Relaxed structures: amorphous SiO2/HfO2 with an oxide layer of 75% U and 25% Nd

Each slab has the added oxide between SiO2 below and HfO2 above. Learned potentials melted, quenched and relaxed it. DFT then relaxed only its middle, for up to 12 steps.

A slab (Hf24Nd2O117Si24U6), relaxed in r2SCAN:
173
Lattice="10.5 0 0 0 10.5 0 0 0 30" pbc="T T F"
O 4.976 3.59 5.281
O 7.311 4.863 5.333
O 5.118 6.359 5.341
O 6.064 8.851 5.394
O 5.819 0.955 5.482
O 8.28 0.032 5.614
O 8.697 2.614 5.587
O 0.345 1.408 5.66
O 3.318 1.573 5.76
Si 5.746 4.946 5.798
Si 4.845 2.131 6.033
O 3.46 8.271 5.997
Si 6.719 10.214 6.018
Si 8.514 4.124 6.145
O 9.864 5.05 6.091
Si 5.002 7.804 6.071
Si 9.296 1.217 6.163
Si 1.825 1.175 6.338
O 1.703 10.051 6.343
O 1.164 7.209 6.548
Si 2.095 8.552 6.823
Si 0.31 5.913 7.122
O 5.679 4.941 7.43
O 5.481 2.404 7.543
O 1.847 2.175 7.625
O 7.958 3.794 7.642
O 5.318 7.782 7.671
O 6.62 9.999 7.655
O 9.252 0.925 7.793
O 1.253 4.799 7.855
Si 6.4 3.652 8.114
O 9.771 6.56 8.148
O 2.117 8.838 8.422
Si 1.799 3.466 8.604
Si 5.643 9.071 8.604
O 8.858 8.914 8.822
O 4.357 10.012 8.922
Si 8.918 0.015 9.114
Si 9.593 7.561 9.375
O 3.168 3.714 9.476
Si 2.963 9.534 9.6
O 0.63 3.177 9.675
O 6.567 3.896 9.71
O 6.308 8.579 9.945
O 7.644 0.328 10.133
O 10.121 0.428 10.112
O 0.521 7.786 10.07
O 2.207 0.331 10.19
O 8.74 6.854 10.528
O 2.905 8.43 10.827
Si 6.76 9.726 11.021
Si 0.89 0.383 11.12
Si 3.45 3.717 11.1
Nd 9.6 2.988 11.212
Si 6.353 4.601 11.191
O 4.785 4.559 11.412
Si 1.399 8.109 11.372
O 6.642 6.16 11.593
O 3.67 2.269 11.743
O 5.468 10.337 11.682
Si 7.859 7.175 11.837
O 2.336 4.583 11.911
O 7.658 8.784 12.001
O 0.757 9.48 12.006
O 7.439 3.747 12.072
O 0.645 1.552 12.165
O 10.261 4.748 12.386
O 1.222 6.983 12.51
Si 1.2 5.308 12.753
U 4.418 0.924 13.249
O 8.693 6.841 13.231
O 2.681 0.266 13.293
O 6.152 1.658 13.503
O 9.177 2.227 13.78
O 5.951 4.452 14.228
U 7.562 3.3 14.274
Nd 0.403 0.65 14.363
O 1.308 5.396 14.373
O 6.144 7.21 14.466
U 9.992 7.16 14.719
O 9.601 9.161 14.764
O 4.664 9.911 14.781
O 4.05 2.491 14.932
O 7.965 5.384 15.698
U 5.72 6.008 15.727
O 3.697 6.338 15.682
O 1.009 7.712 15.706
O 7.107 10.148 15.754
O 2.05 1.083 15.882
O 7.481 2.55 15.94
Si 5.568 9.8 16.09
Hf 1.945 5.764 16.322
O 10.248 5.605 16.351
O 8.677 7.587 16.583
U 3.413 2.181 16.701
O 10.086 0.51 16.772
O 2.384 3.94 16.768
Hf 8.664 9.639 16.762
O 5.362 4.407 16.855
O 5.53 8.322 16.881
O 5.053 0.541 17.094
Si 8.774 5.975 17.13
O 7.468 5.653 18.171
O 2.003 6.529 18.303
O 2.168 1.866 18.407
O 7.159 9.727 18.488
O 9.686 6.365 18.58
Hf 0.383 0.812 18.716
O 4.511 2.625 18.733
O 4.834 6.15 18.72
O 9.662 9.355 18.661
O 9.821 2.448 18.791
O 7.026 2.506 18.753
O 1.682 9.521 18.763
Hf 5.929 4.223 18.865
Hf 5.759 8.008 18.901
Hf 5.827 0.861 19.085
Hf 0.58 7.844 19.102
O 4.588 9.569 19.157
U 3.216 6.02 20.15
Hf 3.053 2.499 20.241
Hf 8.522 2.588 20.222
O 2.101 4.41 20.169
O 7.292 7.718 20.192
Hf 8.545 5.925 20.25
Hf 8.385 9.56 20.277
Hf 2.965 9.701 20.33
O 7.232 4.391 20.413
O 9.774 0.65 20.619
O 7.233 0.731 20.555
O 1.898 0.879 20.607
O 4.559 4.321 20.629
O 1.99 7.748 20.585
O 4.468 0.952 20.706
O 4.51 7.625 20.703
O 9.713 4.326 20.785
O 9.834 7.784 20.751
O 3.377 2.536 22.388
O 8.629 2.532 22.388
O 3.38 6.029 22.383
O 8.627 6.034 22.383
O 3.377 9.546 22.381
O 8.626 9.544 22.379
O 0.653 2.534 22.587
O 5.903 2.531 22.577
O 0.65 6.031 22.58
O 5.901 6.027 22.584
O 0.65 9.536 22.577
O 5.9 9.531 22.58
Hf 4.784 0.782 22.869
Hf 10.034 0.784 22.872
Hf 4.785 4.278 22.874
Hf 10.037 4.281 22.875
Hf 4.79 7.78 22.87
Hf 10.038 7.784 22.867
Hf 2.121 2.533 23.974
Hf 7.368 2.529 23.97
Hf 2.122 6.031 23.966
Hf 7.373 6.028 23.969
Hf 2.122 9.536 23.964
Hf 7.373 9.533 23.966
O 3.411 0.784 24.343
O 8.66 0.781 24.344
O 3.413 4.283 24.347
O 8.66 4.283 24.343
O 3.414 7.785 24.336
O 8.665 7.785 24.336
O 0.969 0.781 24.398
O 6.217 0.782 24.395
O 0.972 4.285 24.401
O 6.22 4.277 24.399
O 0.975 7.784 24.389
O 6.226 7.779 24.395

A slab (Hf24Nd2O117Si24U6), relaxed in r2SCAN:
173
Lattice="10.5 0 0 0 10.5 0 0 0 32" pbc="T T F"
O 4.485 0.013 5.497
O 4.401 7.62 5.56
O 4.502 2.638 6.044
O 2.312 8.982 6.137
Si 3.951 9.093 6.096
O 3.802 5.15 6.239
Si 5.057 1.201 6.494
O 6.688 1.162 6.659
Si 4.222 6.594 6.841
O 2.048 3.235 6.872
Si 3.596 3.694 6.888
O 0.42 6.954 7.274
Si 1.615 8.083 7.347
O 8.996 0.065 7.546
O 10.227 4.294 7.497
O 5.656 6.439 7.583
O 4.698 9.013 7.56
O 8.428 6.353 7.773
O 2.917 7.122 7.755
Si 7.608 0.792 7.975
O 4.47 0.941 8.012
Si 0.862 3.185 7.972
Si 9.959 5.845 8.013
O 0.916 9.347 8.148
O 0.477 1.61 8.155
Si 10.395 0.1 8.409
O 4.059 3.789 8.435
Si 6.963 6.134 8.475
Si 5.059 10.08 8.708
O 8.03 2.126 8.847
O 6.933 4.547 8.766
O 6.671 10.283 8.874
O 1.39 3.783 9.399
Si 7.128 3.204 9.628
O 10.461 5.915 9.591
Si 4.276 2.981 9.79
O 6.795 7.029 9.824
O 5.766 2.391 9.87
O 9.94 0.092 9.997
O 4.236 9.63 9.989
O 3.216 1.82 10.152
Si 0.789 4.833 10.491
O 4.238 4.104 10.935
O 7.771 3.518 11.066
Si 6.708 7.385 11.429
Si 10.291 0.455 11.528
O 10.224 4.233 11.529
O 2.003 5.207 11.511
O 1.393 0.62 11.604
Si 4.445 9.423 11.581
Si 2.818 1.354 11.654
O 5.962 8.848 11.699
Si 8.99 3.402 12.087
Si 3.16 4.213 12.119
O 5.688 6.304 12.122
O 8.154 7.277 12.079
O 4.017 0.391 12.212
O 9.554 1.843 12.189
O 3.349 8.395 12.159
O 2.612 2.723 12.514
O 9.817 9.908 12.646
O 3.989 4.691 13.399
O 8.507 4.05 13.495
Si 5.071 5.898 13.547
Nd 9.642 7.766 13.639
O 1.385 7.394 13.66
Si 2.884 7.929 13.658
O 4.129 7.02 14.217
O 6.295 5.342 14.492
O 6.487 8.414 14.503
U 9.68 0.797 14.628
O 7.87 1.116 14.588
O 0.945 0.457 14.659
O 3.022 9.224 14.661
Si 7.855 4.863 14.755
O 5 0.472 15.171
O 8.859 9.39 15.208
O 8.761 6.114 15.291
O 9.986 2.793 15.605
U 6.787 9.642 15.749
O 7.578 3.819 15.998
U 3.401 10.494 16.176
O 1.943 1.458 16.812
O 5.008 6.144 16.821
O 9.582 0.91 17.116
O 3.567 3.837 17.102
O 7.178 0.407 17.196
U 5.679 4.487 17.244
O 5.083 9.328 17.176
O 9.975 4.698 17.319
O 2.287 9.213 17.316
U 9.213 2.891 17.408
O 7.758 8.243 17.354
Hf 9.083 6.563 17.499
O 10.285 8.304 17.535
O 4.202 1.315 17.664
O 7.315 5.7 17.954
U 2.522 2.691 18.31
O 6.432 2.94 18.282
Si 1.11 8.868 18.346
Hf 8.848 9.822 18.411
O 0.245 2.68 18.838
Hf 5.695 0.628 18.88
Nd 5.834 7.514 18.866
O 0.392 10.153 19.052
O 5.181 5.102 19.216
O 6.935 9.618 19.279
O 1.923 4.578 19.363
O 9.864 6.308 19.399
O 1.553 7.914 19.529
O 8.659 3.827 19.555
O 8.737 0.841 19.852
O 2.131 1.46 19.87
O 4.121 3.009 19.912
O 4.071 10.237 19.943
Hf 0.026 4.493 20.16
O 8.932 8.683 20.235
Hf 6.877 4.172 20.382
O 3.883 7.019 20.381
Hf 0.113 1.085 20.596
Hf 3.556 5.039 20.558
O 7.132 6.083 20.71
O 6.117 1.086 20.754
Hf 0.087 7.706 20.934
O 5.839 8.568 21.059
Hf 3.838 1.425 21.282
Hf 7.534 9.935 21.271
Hf 3.701 8.783 21.41
O 0.044 2.9 21.573
O 0.493 5.817 21.692
O 4.974 5.151 22.023
O 1.753 8.66 22.034
O 9.999 10.382 22.035
O 7.238 3.374 22.059
O 2.54 3.969 22.053
Hf 6.174 6.955 22.257
O 2.109 1.139 22.411
O 4.302 10.377 22.614
O 4.723 2.442 22.774
O 7.544 8.56 22.767
O 10.072 7.791 22.967
O 4.441 7.76 23.148
Hf 1.133 2.662 23.362
Hf 3.859 4.322 23.622
Hf 0.633 9.616 23.719
Hf 6.566 2.536 23.771
Hf 0.761 6.201 23.813
O 7.328 0.559 23.941
O 7.173 6.317 23.869
O 2.784 5.93 24.085
Hf 3.687 0.838 24.32
O 0.377 4.263 24.367
Hf 8.55 7.882 24.402
O 0.336 1.095 24.463
O 2.935 2.767 24.493
O 5.569 4.391 24.595
O 2.402 9.894 24.624
O 8.357 2.97 24.658
O 1.315 7.804 24.872
Hf 3.406 7.962 24.876
O 9.492 9.561 25.019
O 5.403 1.581 25.144
O 9.613 6.304 25.108
Hf 9.125 1.219 25.579
Hf 6.211 6.104 25.618
O 4.523 9.695 25.576
Hf 6.443 10.146 25.558
O 7.009 8.174 25.728
Hf 9.249 4.346 25.793
O 4.457 6.835 26.12
O 7.595 5.105 26.592
O 7.683 0.527 26.748
O 9.848 2.691 26.697

A slab (Hf24Nd2O117Si24U6), relaxed in r2SCAN:
173
Lattice="10.5 0 0 0 10.5 0 0 0 30" pbc="T T F"
O 0.985 2.749 5.069
O 1.237 5.369 5.196
O 4.037 5.784 5.267
O 2.121 0.061 5.443
O 10.129 0.573 5.444
O 2.299 7.861 5.421
O 9.185 4.072 5.652
Si 2.515 6.272 5.744
O 8.583 8.67 5.748
Si 1.067 1.28 5.778
O 7.373 2.01 5.831
Si 0.334 4.105 5.766
O 6.572 4.59 5.755
O 6.233 7.219 5.815
Si 5.492 5.781 6.081
Si 7.741 3.559 6.283
Si 1.964 9.177 6.318
O 6.373 9.893 6.288
Si 7.108 8.425 6.447
Si 9.562 9.841 6.356
Si 7.122 0.737 6.846
O 0.416 9.106 6.868
O 1.441 1.63 7.347
O 8.574 0.166 7.373
O 0.587 4.054 7.367
O 2.531 6.176 7.362
O 5.068 5.57 7.641
O 2.905 9.26 7.644
O 7.752 3.458 7.938
O 3.155 3.699 7.912
O 7.347 8.009 8.007
O 6.284 1.317 8.103
Si 1.657 3.068 8.084
Si 3.575 5.255 8.196
Si 6.825 2.602 8.951
Si 2.774 9.496 9.259
Si 7.863 8.329 9.474
O 9.439 8.589 9.462
O 2.925 0.576 9.625
O 1.419 2.765 9.648
O 5.7 3.535 9.596
O 3.739 5.258 9.834
O 1.414 8.873 9.851
O 7.757 2.036 10.12
O 3.921 8.683 10.073
O 7.127 9.623 10.155
O 7.516 7.023 10.375
Si 2.441 1.839 10.524
Si 4.562 4.064 10.621
Si 0.032 8.702 10.651
O 3.66 2.78 10.978
O 10.263 10.049 11.508
O 10.335 7.428 11.627
Si 4.326 8.569 11.639
Si 8.132 2.05 11.668
Si 6.833 9.878 11.729
O 9.721 2.075 11.792
O 5.306 7.277 11.78
O 1.727 1.293 11.853
Si 6.908 7.158 11.862
O 5.246 4.526 12.022
O 5.235 9.904 11.986
Si 0.224 0.901 12.26
O 7.486 0.708 12.359
O 7.545 3.309 12.444
O 1.355 5.513 12.535
O 7.434 8.568 12.523
O 7.409 5.888 12.713
O 3.171 8.427 12.753
Si 6.569 4.483 12.962
U 10.381 6.146 13.358
O 0.09 0.793 13.857
O 9.933 4.364 13.864
O 10.349 8.623 14.023
O 6.445 4.274 14.54
O 4.334 6.428 14.729
U 3.295 7.962 14.872
O 1.393 6.781 14.996
O 2.367 2.103 15.137
O 5.132 9.023 15.101
O 8.954 6.326 15.205
O 2.243 9.655 15.249
U 10.437 9.85 15.357
O 8.036 1.212 15.503
O 8.288 8.979 15.548
O 5.101 1.239 15.593
U 6.564 10.403 15.587
Nd 8.544 3.603 15.666
O 2.585 4.911 16.311
Si 8.584 7.495 16.274
Nd 5.017 4.683 16.396
U 2.999 1.129 16.472
O 0.372 0.576 16.638
O 10.395 4.407 17.035
U 1.233 5.956 17.009
O 2.963 7.495 16.979
O 10.083 7.866 16.989
O 6.904 3.656 17.192
O 7.29 7.237 17.167
O 3.697 2.913 17.292
O 6.458 9.884 17.476
O 3.684 10.303 17.612
O 4.929 4.854 18.758
O 1.699 2.055 18.927
O 8.71 2.079 18.935
O 1.701 4.642 18.869
O 1.461 7.176 18.924
Hf 7.064 8.461 18.947
O 8.76 9.766 18.891
O 5.103 7.71 19.002
Hf 3.207 8.539 18.98
O 1.5 9.717 18.959
O 8.716 4.542 19.067
O 5.219 2.207 19.193
Hf 6.991 3.377 19.178
O 8.748 7.273 19.209
Hf 3.452 3.365 19.314
Hf 10.403 3.392 19.273
Hf 10.333 8.611 19.401
O 3.581 10.096 20.306
O 6.735 10.076 20.308
Hf 1.652 0.69 20.445
Hf 8.62 0.69 20.409
Hf 5.114 6.115 20.417
Hf 5.192 0.799 20.582
O 6.766 4.84 20.608
Hf 1.665 5.928 20.586
Hf 8.6 5.886 20.576
O 3.419 4.837 20.792
O 10.468 4.782 20.767
O 3.281 7.401 20.818
O 10.373 10.096 20.816
O 10.445 2.101 20.891
O 6.872 7.341 20.903
O 3.339 2.077 20.977
O 7.016 2.066 20.977
O 10.495 7.347 21.029
O 1.65 0.95 22.624
O 5.159 0.953 22.622
O 8.66 0.953 22.617
O 1.648 6.202 22.625
O 5.157 6.207 22.622
O 8.655 6.206 22.628
O 1.653 3.474 22.824
O 5.155 3.478 22.814
O 8.654 3.48 22.815
O 1.663 8.727 22.82
O 5.162 8.73 22.812
O 8.665 8.728 22.82
Hf 3.405 2.362 23.109
Hf 6.907 2.362 23.103
Hf 10.401 2.36 23.107
Hf 3.412 7.613 23.107
Hf 6.911 7.613 23.108
Hf 10.412 7.611 23.114
Hf 1.653 4.945 24.209
Hf 5.157 4.947 24.203
Hf 8.654 4.946 24.209
Hf 1.663 10.196 24.209
Hf 5.164 10.195 24.204
Hf 8.665 10.198 24.205
O 3.408 0.987 24.577
O 6.916 0.987 24.572
O 10.406 0.985 24.578
O 3.408 3.798 24.634
O 6.903 3.796 24.631
O 10.4 3.794 24.636
O 3.404 6.237 24.575
O 6.902 6.239 24.581
O 10.405 6.235 24.586
O 3.418 9.046 24.636
O 6.911 9.046 24.633
O 10.416 9.043 24.641

A slab (Hf24Nd2O117Si24U6), relaxed in r2SCAN:
173
Lattice="10.5 0 0 0 10.5 0 0 0 30" pbc="T T F"
O 5.09 1.649 5.104
O 2.459 2.173 5.12
O 3.092 10.142 5.087
O 7.808 2.2 5.369
O 2.63 7.328 5.394
Si 3.602 1.123 5.59
O 6.095 4.151 5.631
O 10.441 2.784 5.684
O 9.418 0.23 5.848
Si 6.279 2.517 5.821
O 2.141 4.635 5.777
O 0.182 6.115 5.84
Si 3.26 8.761 5.937
Si 1.507 3.139 6.016
Si 9.194 1.832 6.146
Si 1.749 6.162 6.17
O 4.846 8.746 6.161
O 8.343 5.433 6.277
O 9.32 8.074 6.404
Si 6.777 5.261 6.621
O 6.265 6.781 6.576
O 7.219 9.412 6.699
Si 9.443 6.507 6.776
Si 8.832 9.543 6.8
Si 6.088 8.315 7.067
O 3.617 1.126 7.22
O 6.202 2.205 7.42
O 2.619 8.9 7.415
O 1.699 2.822 7.611
O 8.988 1.961 7.771
O 1.749 6.509 7.777
O 6.53 4.688 8.121
Si 3.077 2.262 8.248
O 4.138 3.494 8.348
O 9.324 9.931 8.299
O 9.465 6.393 8.407
Si 5.746 3.326 8.498
Si 2.61 7.685 8.489
O 5.972 8.357 8.699
O 3.969 6.852 8.803
Si 9.337 0.907 8.969
O 0.213 1.461 9.572
Si 0.072 6.851 9.585
O 1.405 7.895 9.594
O 2.785 1.693 9.733
Si 5.026 7.655 9.788
O 6.044 2.973 10.039
O 8.335 0.715 10.209
O 0.528 5.529 10.423
O 9.518 7.802 10.412
Si 1.443 1.382 10.591
O 4.179 8.757 10.651
O 5.793 6.748 10.858
O 1.466 10.355 11.119
Si 6.322 3.152 11.617
O 2.985 5.589 11.637
Si 7.924 0.919 11.745
O 6.465 0.235 11.943
O 1.29 2.359 11.874
O 7.761 2.517 11.963
Si 9.263 7.778 11.967
O 6.488 4.681 12.09
U 1.463 4.849 12.263
Si 3.936 8.983 12.25
O 7.739 8.015 12.434
O 5.18 2.42 12.515
O 9.646 6.311 12.542
Si 1.244 9.601 12.504
O 4.027 0.043 12.687
O 2.431 8.53 12.658
O 10.326 8.81 12.692
O 8.866 0.392 12.912
U 6.277 6.509 12.887
Si 5.393 0.87 12.996
O 5 8.108 13.111
O 10.48 4 13.443
O 1.061 0.177 13.72
O 2.474 3.783 13.662
Hf 1.145 2.295 14.03
O 1.098 6.298 14.104
O 4.921 5.607 14.206
O 7.744 5.864 14.334
O 5.905 0.723 14.507
U 9.781 6.1 14.648
Hf 9.614 10.167 14.577
O 9.293 8.179 15.065
O 10.069 1.737 15.159
O 3.049 9.51 15.469
O 6.242 3.795 15.715
Si 5.072 4.923 15.681
O 2.212 1.921 15.889
O 8.292 0.113 16.207
O 0.709 4.645 16.175
O 1.04 7.471 16.305
Hf 6.312 0.514 16.448
O 3.652 4.519 16.396
O 0.277 10.054 16.395
O 9 5.934 16.631
O 5.807 6.055 16.64
O 5.537 9.242 16.656
O 4.858 1.903 16.788
Hf 7.581 4.498 17.005
U 2.212 9.299 17.023
Hf 9.868 1.372 17.168
U 1.838 5.793 17.184
O 8.564 2.825 17.404
Nd 9.456 8.211 17.545
U 3.132 2.321 17.576
O 3.31 7.289 17.624
Hf 5.392 7.698 17.757
O 3.355 0.171 18.269
O 1.032 1.688 18.374
O 7.34 7.599 18.361
O 6.521 0.726 18.611
O 2.059 4.216 18.572
O 1.157 8.968 18.613
O 6.771 4.545 18.726
O 0.585 6.549 18.675
O 9.403 0.184 18.87
O 4.021 2.507 19.323
O 5.279 8.443 19.637
Hf 7.922 1.022 20.049
Nd 4.808 0.26 20.144
O 9.266 8.048 20.116
Hf 0.588 1.041 20.316
O 4.253 5.055 20.256
Hf 7.212 7.898 20.32
Hf 0.671 7.821 20.415
Hf 2.487 4.369 20.496
Hf 6.039 4.352 20.486
O 9.499 2.055 20.637
O 6.697 2.463 20.92
O 1.839 2.497 20.994
O 6.989 6.047 21.027
O 1.68 6.121 21.009
O 1.425 9.671 20.978
O 7.138 9.857 20.968
O 0.348 0.843 22.642
O 0.343 4.338 22.643
O 0.345 7.84 22.644
O 5.597 0.838 22.654
O 5.593 4.333 22.656
O 5.594 7.829 22.656
O 2.877 0.837 22.838
O 8.126 0.836 22.848
O 2.873 4.342 22.84
O 2.875 7.84 22.84
O 8.12 4.333 22.856
O 8.123 7.835 22.851
Hf 1.759 2.589 23.122
Hf 7.009 2.583 23.143
Hf 1.758 6.09 23.124
Hf 7.008 6.084 23.142
Hf 1.76 9.59 23.124
Hf 7.012 9.585 23.138
Hf 4.343 0.836 24.235
Hf 9.601 0.837 24.233
Hf 4.342 4.337 24.237
Hf 9.6 4.334 24.235
Hf 4.342 7.836 24.237
Hf 9.599 7.836 24.234
O 0.396 2.589 24.6
O 5.638 2.583 24.615
O 0.395 6.087 24.601
O 5.639 6.081 24.615
O 0.394 9.591 24.599
O 5.638 9.585 24.605
O 3.196 2.588 24.651
O 8.453 2.583 24.668
O 3.196 6.09 24.656
O 8.454 6.087 24.664
O 3.195 9.588 24.659
O 8.452 9.587 24.664

A slab (Hf24Nd2O117Si24U6), relaxed in r2SCAN:
173
Lattice="10.5 0 0 0 10.5 0 0 0 30" pbc="T T F"
O 4.387 8.602 5.036
O 2.157 7.042 5.176
O 7.006 9.18 5.201
O 1.742 9.541 5.254
O 4.971 0.527 5.446
O 9.665 8.575 5.463
Si 2.89 8.423 5.611
Si 5.517 9.542 5.753
O 5.868 2.868 5.89
O 2.182 4.626 5.915
O 10.315 5.756 5.856
O 10.125 0.453 5.983
O 7.888 6.806 5.959
Si 8.16 8.385 6.035
O 8.047 4.34 6.06
Si 0.329 9.527 6.073
O 3.144 2.26 6.199
Si 1.388 6 6.153
Si 4.702 1.822 6.357
O 0.4 2.81 6.374
Si 8.85 5.644 6.524
Si 1.938 3.24 6.678
Si 7.188 3.207 6.782
O 8.286 2.009 6.938
Si 9.874 1.693 6.955
O 3.113 8.473 7.228
O 5.635 9.435 7.366
O 8.072 8.752 7.629
O 0.643 9.047 7.611
O 1.496 6.551 7.684
O 4.987 1.571 7.95
O 8.966 5.626 8.148
Si 1.843 8.073 8.152
O 1.97 3.516 8.263
O 6.578 3.609 8.252
O 10.328 1.296 8.44
Si 6.776 9.222 8.493
Si 5.395 2.803 8.965
O 7.699 0.029 9.109
O 4.375 4.076 9.153
Si 9.231 0.459 9.512
Si 8.713 6.007 9.692
O 1.738 8.19 9.748
O 6.031 8.606 9.746
Si 2.017 3.367 9.865
O 7.158 6.358 9.877
O 9.776 7.165 10.036
O 10.083 9.737 10.189
O 5.922 2.297 10.378
Si 4.082 5.012 10.45
O 4.596 6.532 10.399
O 2.923 2.192 10.482
O 0.559 3.17 10.536
O 2.437 4.888 10.526
Si 0.296 8.324 10.543
Si 6.046 7.261 10.64
O 9.029 1.542 10.708
O 8.971 4.877 10.847
Si 10.237 2.185 11.545
O 4.754 4.3 11.722
Si 5.702 2.97 11.836
O 0.6 8.007 12.099
O 6.419 7.557 12.16
O 0.588 1.082 12.347
Si 8.497 4.33 12.333
O 7.09 3.611 12.354
O 2.893 10.302 12.365
U 2.827 1.624 12.637
O 9.7 3.259 12.64
Nd 0.788 5.401 12.635
O 4.988 1.868 12.725
O 2.215 3.398 12.998
O 7.566 10.064 13.023
O 8.908 5.479 13.386
Nd 0.745 9.665 13.809
U 7.116 8.589 13.982
O 1.018 6.227 14.623
O 9.143 8.367 14.609
O 2.334 0.857 14.654
O 5.256 8.668 14.824
O 7.874 3.264 14.913
O 6.924 6.585 14.936
O 4.911 2.249 15.239
O 3.168 7.409 15.464
O 9.987 0.201 15.714
U 8.21 5.395 15.707
Si 1.627 7.089 15.822
O 7.457 9.732 15.921
O 0.866 8.536 15.971
U 6.659 2.307 16.143
Si 4.361 8.283 16.143
Hf 3.448 1.063 16.297
O 9.586 4.633 16.523
O 6.673 4.362 16.68
U 9.308 9.265 16.663
O 3.799 9.703 16.67
O 1.551 6.415 17.293
O 8.74 7.393 17.281
O 5.075 7.465 17.333
O 8.051 1.786 17.421
O 5.154 1.591 17.542
O 2.091 1.481 17.606
O 9.448 10.389 18.797
O 10.33 5.591 19.208
O 3.387 5.834 19.194
O 6.886 5.848 19.151
O 10.455 8.118 19.182
O 6.905 3.141 19.335
O 3.412 3.219 19.304
U 1.61 6.828 19.301
Hf 5.23 7.138 19.288
O 3.231 8.305 19.252
O 6.968 8.319 19.291
O 10.384 2.657 19.426
Hf 8.596 6.905 19.442
Hf 8.507 1.671 19.498
Hf 1.833 1.879 19.492
Hf 5.16 2.042 19.482
O 6.573 0.643 19.822
O 3.741 0.737 20.065
O 1.39 0.202 20.535
Hf 10.238 9.595 20.652
Hf 10.318 4.234 20.787
Hf 3.446 4.507 20.846
Hf 6.877 4.512 20.793
Hf 3.172 9.52 20.821
Hf 7.021 9.549 20.842
O 5.14 5.695 20.948
O 1.612 5.545 20.979
O 8.637 5.543 20.996
O 8.704 0.322 21.129
O 5.098 8.575 21.129
O 8.664 8.207 21.186
O 8.597 3.032 21.251
O 1.664 3.069 21.274
O 5.119 3.117 21.296
O 1.54 8.255 21.255
O 3.357 4.207 22.926
O 6.858 4.204 22.925
O 10.356 4.206 22.925
O 3.363 9.452 22.921
O 6.858 9.456 22.924
O 10.364 9.457 22.921
O 3.36 1.679 23.112
O 6.855 1.678 23.116
O 10.357 1.681 23.119
O 3.357 6.927 23.122
O 6.861 6.926 23.113
O 10.354 6.93 23.119
Hf 1.608 2.796 23.405
Hf 5.106 2.798 23.407
Hf 8.606 2.796 23.407
Hf 1.607 8.043 23.404
Hf 5.11 8.044 23.405
Hf 8.607 8.046 23.404
Hf 3.36 0.208 24.503
Hf 6.856 0.21 24.507
Hf 10.359 0.208 24.505
Hf 3.354 5.458 24.512
Hf 6.858 5.46 24.509
Hf 10.352 5.458 24.51
O 1.611 1.354 24.928
O 5.105 1.359 24.935
O 8.605 1.359 24.934
O 1.605 4.162 24.881
O 5.104 4.166 24.882
O 8.605 4.166 24.88
O 1.601 6.604 24.934
O 5.11 6.607 24.933
O 8.603 6.61 24.939
O 1.612 9.412 24.876
O 5.111 9.415 24.878
O 8.611 9.419 24.872
